Relaxed crystal structures

Zr3Bi2Te (Cmcm), relaxed in r2SCAN:
{"group": "Cmcm", "cell": {"a": 3.873, "b": 10.672, "c": 14.38}, "sites": [["Zr", "4c", 0, 0.1143, 0.25], ["Zr", "8f", 0, 0.4286, 0.1093], ["Bi", "8f", 0, 0.1397, 0.0494], ["Te", "4c", 0, 0.8289, 0.25]]}

Zr5NiSn3 (P63/mcm), relaxed in PBEsol:
{"group": "P6_3/mcm", "cell": {"a": 8.565, "c": 5.785}, "sites": [["Zr", "4d", "1/3", "2/3", 0], ["Zr", "6g", 0.2535, 0, 0.25], ["Ni", "2b", 0, 0, 0], ["Sn", "6g", 0.6086, 0, 0.25]]}

ZrMoSi (Pnma), relaxed in LDA:
{"group": "Pnma", "cell": {"a": 6.895, "b": 3.471, "c": 8.122}, "sites": [["Zr", "4c", 0.0436, 0.25, 0.1674], ["Mo", "4c", 0.1303, 0.25, 0.5613], ["Si", "4c", 0.2561, 0.25, 0.8625]]}

ZrSb2 (Pnnm), relaxed in r2SCAN:
{"group": "Pnnm", "cell": {"a": 10.059, "b": 15.064, "c": 3.924}, "sites": [["Zr", "4g", 0.0198, 0.2509, 0], ["Zr", "4g", 0.1689, 0.5071, 0], ["Sb", "4g", 0.1163, 0.0582, 0], ["Sb", "4g", 0.2714, 0.6978, 0], ["Sb", "4g", 0.3366, 0.3408, 0], ["Sb", "4g", 0.4883, 0.8976, 0]]}

Zr5NiGe3 (P63/mcm), relaxed in r2SCAN:
{"group": "P6_3/mcm", "cell": {"a": 8.239, "c": 5.685}, "sites": [["Zr", "4d", "1/3", "2/3", 0], ["Zr", "6g", 0.2636, 0, 0.25], ["Ni", "2b", 0, 0, 0], ["Ge", "6g", 0.6127, 0, 0.25]]}
